Relaxed surfaces of Sr4LaB3O10 (Cm)

Miller indices refer to the conventional cell with roughly a = 8.4 Å, b = 16.6 Å, c = 3.8 Å, beta = 101.5°. A slab's termination, or an adsorbate's site, needn't be the most stable one. Unless it was free, the lattice is the bulk crystal's, which may come from another functional.

A (20-1) slab (12 B, 4 La, 40 O and 16 Sr atoms), relaxed in r2SCAN with the first 36 atoms held:
72
Lattice="9.7464 0 0 4.4669 8.6625 0 0 0 26.7881" pbc="T T F"
O 6.313 5.633 10.93
O 0.964 0.718 11.169
O 13.134 8.135 11.169
O 5.754 1.939 11.432
O 9.853 4.437 11.432
B 9.389 0.587 11.553
La 7.471 3.734 11.704
Sr 4.021 5.792 11.851
Sr 7.222 7.743 11.851
Sr 1.841 2.829 12.144
Sr 10.855 8.323 12.144
O 8.79 1.57 12.329
B 4.671 2.161 12.275
B 10.152 5.501 12.275
O 4.332 3.45 12.626
O 9.162 6.393 12.626
O 3.93 1.099 12.747
O 11.435 5.673 12.747
O 7.466 3.742 14.041
O 4.54 6.244 14.279
O 6.583 7.489 14.279
O 6.907 0.047 14.542
O 11.006 2.545 14.542
B 5.262 7.357 14.664
La 8.623 1.843 14.815
Sr 5.174 3.901 14.961
Sr 8.375 5.852 14.961
Sr 2.994 0.938 15.255
Sr 12.008 6.431 15.255
B 5.824 0.27 15.386
B 11.304 3.61 15.386
O 4.663 8.341 15.439
O 5.485 1.558 15.736
O 10.315 4.502 15.736
O 2.842 3.781 15.858
O 9.55 7.87 15.858
O 5.208 7.446 8.176
O 7.563 1.267 8.279
O 9.621 2.522 8.279
O 4.604 3.884 8.427
O 8.651 6.351 8.427
B 8.295 2.382 8.582
La 6.311 5.637 8.601
Sr 1.598 0.916 8.761
Sr 12.667 7.662 8.761
Sr 5.334 1.671 9.079
Sr 10.284 4.687 9.079
B 3.475 4.033 9.203
B 9.036 7.422 9.203
O 7.658 3.427 9.302
O 3.001 5.293 9.543
O 8.133 8.421 9.543
O 2.793 2.923 9.676
O 10.335 7.52 9.676
O 8.637 1.819 17.202
O 5.711 4.324 17.455
O 7.753 5.568 17.455
O 2.376 0.546 17.64
O 12.639 6.801 17.64
B 6.402 5.488 17.792
La 4.54 8.543 17.816
Sr 6.291 1.952 18
Sr 9.595 3.965 18
Sr 3.401 4.458 18.303
Sr 8.692 7.683 18.303
B 2.688 1.691 18.396
O 5.771 6.523 18.434
B 11.478 7.049 18.396
O 4 1.882 18.74
O 1.705 2.592 18.701
O 10.707 5.97 18.74
O 11.128 8.335 18.701

A (010) slab (6 B, 2 La, 20 O and 8 Sr atoms), relaxed in r2SCAN:
36
Lattice="3.8186 0 0 -1.7524 8.2632 0 0 0 31.8184" pbc="T T F"
O 2.698 2.224 8.402
O 0.676 5.221 8.362
B 0.846 6.392 8.752
Sr 0.792 1.121 8.86
O 1.053 7.535 9.239
Sr 2.64 4.039 9.639
O 0.67 2.976 10.923
O 1.043 0.677 11.548
O -0.735 5.936 11.633
B 1.061 2.038 11.845
La 1.189 7.261 11.887
O 1.44 2.487 13.102
Sr -0.513 4.117 13.335
O 1.458 7.993 14.176
O 1.359 5.613 14.347
B 1.764 6.83 14.873
Sr 1.297 1.075 15.052
O -0.526 2.797 15.736
O -1.402 6.928 16.082
Sr 0.421 5.206 16.766
B 2.64 2.698 16.945
O 2.235 1.481 17.471
O 2.334 3.862 17.642
Sr -1.389 8.249 18.483
O 0.564 6.618 18.716
La 2.065 3.129 19.931
B 0.185 6.17 19.974
O 0.141 1.804 20.185
O 0.167 4.809 20.27
O -0.206 7.108 20.895
Sr 1.764 8.17 22.18
O 1.929 3.403 22.579
Sr -0.084 5.253 22.958
B 1.722 2.26 23.066
O 1.822 6.355 23.416
O 1.553 1.089 23.456

A (130) slab (9 B, 3 La, 30 O and 12 Sr atoms), relaxed in r2SCAN with the first 21 atoms held:
54
Lattice="3.8186 0 0 1.19 14.9297 0 0 0 29.3214" pbc="T T F"
O 4.219 14.73 12.076
Sr 3.992 2.539 12.289
O 2.088 8.205 12.426
Sr 2.067 5.819 13.081
La 4.008 9.337 13.186
O 2.152 3.49 13.992
O 2.169 10.75 14.135
O 2.226 13.143 14.301
O 1.01 1.459 14.515
O 3.953 6.376 14.604
Sr 4.133 14.769 14.576
B 1.465 2.704 14.892
B 2.205 11.902 14.908
B 0.589 7.196 15.614
O 4.158 8.562 15.557
O 1.215 3.169 16.178
O 2.226 11.809 16.287
Sr 3.115 4.724 16.446
O 1.276 6.66 16.682
Sr 2.239 9.399 16.895
O 2.964 0.136 17.033
O 3.872 1.377 8.029
Sr 1.207 13.943 8.641
La 1.971 2.499 8.731
O 3.926 3.904 9.55
O 1.172 11.814 9.571
O 4.143 6.322 9.79
O 4.153 9.539 9.945
Sr 2.23 7.986 9.965
O 3.095 14.476 9.971
B 4.014 5.085 10.328
B 4.386 10.831 10.31
B 2.339 0.332 11.03
O 2.069 1.694 10.979
O 4.065 11.205 11.647
O 3.968 4.904 11.713
Sr 2.189 12.693 11.852
Sr 4.123 12.684 17.665
La 1.105 1.207 17.762
O 4.177 10.362 18.605
O 3.099 2.765 18.681
O 2.856 5.135 18.922
O 2.972 8.352 19.124
O 2.178 13.553 19.079
Sr 1.023 6.729 19.163
B 2.563 3.873 19.385
B 3.469 9.588 19.549
B 2.807 14.106 20.201
O 1.648 0.581 20.275
O 1.849 3.604 20.531
O 3.273 10.084 20.8
Sr 1.387 11.631 20.853
Sr 3.622 1.97 20.973
O 3.339 13.294 21.146

A (001) slab (9 B, 3 La, 30 O and 12 Sr atoms), relaxed in r2SCAN with the first 18 atoms held:
54
Lattice="8.447 0 0 4.2235 8.3225 0 0 0 26.1317" pbc="T T F"
O 3.77 0 11.555
Sr 4.163 3.045 11.711
Sr 8.387 5.278 11.711
B 5.12 0 11.879
O 5.792 1.197 12.043
O 10.016 7.126 12.043
O 8.55 2.828 12.602
O 4.327 5.494 12.602
La 1.723 0 13.002
O 2.356 2.4 13.289
B 9.673 3.209 13.305
B 5.449 5.114 13.305
O 6.58 5.922 13.289
O 5.454 3.928 14.008
O 9.678 4.395 14.008
Sr 6.866 1.874 14.22
Sr 11.09 6.448 14.22
O 8.443 0 14.576
O 4.426 0 7.86
Sr 4.891 2.899 8.128
Sr 9.114 5.423 8.128
B 5.776 0 8.264
O 6.402 1.197 8.489
O 10.625 7.125 8.489
O 9.334 2.981 8.663
O 5.11 5.342 8.663
La 2.599 0 9.405
O 3.053 2.426 9.543
B 1.943 3.286 9.465
B 6.167 5.037 9.465
O 7.277 5.896 9.543
O 6.185 3.845 10.16
O 10.408 4.477 10.16
Sr 7.694 1.879 10.439
Sr 3.47 6.443 10.439
O 0.819 0 10.711
O 3.017 0 15.103
B 4.322 0 15.556
Sr 3.343 3.082 15.602
Sr 7.567 5.241 15.602
O 4.99 1.197 15.783
O 9.214 7.125 15.783
O 7.902 2.64 16.309
O 3.678 5.683 16.309
La 0.742 0 16.761
B 9.067 3.081 16.969
B 4.844 5.242 16.969
O 1.655 2.187 17.13
O 5.878 6.135 17.13
O 4.918 3.942 17.351
O 9.141 4.381 17.351
Sr 6.16 1.989 17.804
Sr 10.384 6.334 17.804
O 7.382 0 18.1
